Relaxed structures: In0.5Ga0.5P/In0.25Al0.75P on GaAs(001)

Each layer is strained to the substrate's lattice, and an alloy is one quasirandom cell.

A superlattice of the two layers (Al17Ga12In19P48), relaxed in r2SCAN:
96
Lattice="7.9917 0 0 0 7.9917 0 0 0 33.4091" pbc="T T T"
Ga 4.047 4.009 0.708
Ga 7.938 4.012 0.67
Ga 4.054 7.977 0.695
In 7.943 7.982 0.715
P 1.991 3.996 1.913
P 2.117 0.007 2.026
P 5.998 4.076 2.071
P 5.879 7.902 2.183
In 2.044 2.041 3.512
In 2.034 5.958 3.503
Ga 5.956 5.951 3.516
In 5.962 2.03 3.564
P 7.886 5.991 4.862
P 0.021 1.991 5
P 4.101 5.883 4.984
P 3.988 2.11 5.121
Ga 4.034 4.039 6.465
In 7.962 4.035 6.456
In 7.954 7.944 6.459
In 4.029 7.954 6.46
P 2.107 4.107 7.823
P 5.89 4.001 7.931
P 1.995 7.879 7.937
P 5.992 0.005 8.046
In 2.031 2.031 9.283
Ga 5.956 2.036 9.301
Ga 2.036 5.957 9.276
Ga 5.963 5.965 9.286
P 0.005 5.884 10.534
P 7.885 2.112 10.648
P 3.998 5.996 10.642
P 4.099 1.991 10.755
Ga 4.019 4.031 11.99
Ga 7.956 4.039 12.001
Ga 4.032 7.95 12.027
In 7.966 7.956 11.993
P 2.007 4.004 13.25
P 5.971 4.112 13.345
P 2.096 7.99 13.365
P 5.905 7.872 13.461
In 2.045 2.04 14.838
In 5.955 2.032 14.792
Ga 5.951 5.951 14.835
In 2.036 5.957 14.851
P 7.875 5.886 16.203
P 7.973 2.103 16.278
P 4.112 5.973 16.335
P 4.025 2.009 16.412
Al 7.933 4.01 17.645
In 7.929 7.973 17.634
Al 4.047 4.006 17.684
Al 4.055 7.976 17.66
P 1.984 4.02 18.865
P 2.09 7.972 18.938
P 5.999 3.99 19.081
P 5.898 0.006 19.156
In 2.007 2.017 20.409
In 2.007 5.976 20.45
Al 5.981 5.98 20.425
Al 5.98 2.011 20.46
P 7.876 5.995 21.839
P 4.081 2.006 21.879
P 7.903 1.997 21.86
P 4.11 5.984 21.858
Al 4.036 4.009 23.158
Al 7.943 4.01 23.155
Al 4.039 7.977 23.162
Al 7.946 7.978 23.157
P 2.003 4.094 24.385
P 1.995 7.894 24.405
P 5.994 0.001 24.536
P 5.979 3.995 24.517
In 2.016 2.008 25.831
Al 5.979 2.009 25.835
Al 2.012 5.982 25.82
Al 5.981 5.982 25.833
P 7.983 5.899 27.111
P 7.881 2.092 27.199
P 4.007 6.002 27.184
P 4.109 1.988 27.272
Al 4.036 4.012 28.525
Al 7.94 4.015 28.552
Al 4.045 7.975 28.566
In 7.936 7.971 28.573
P 2.007 3.988 29.744
P 2.099 0.011 29.874
P 5.967 4.016 29.943
P 5.885 7.979 30.074
Al 5.961 2.037 31.322
In 2.037 5.954 31.317
Al 5.96 5.961 31.342
In 2.037 2.041 31.354
P 7.877 2.091 32.7
P 7.899 5.905 32.677
P 4.12 2.014 32.812
P 4.095 5.978 32.79
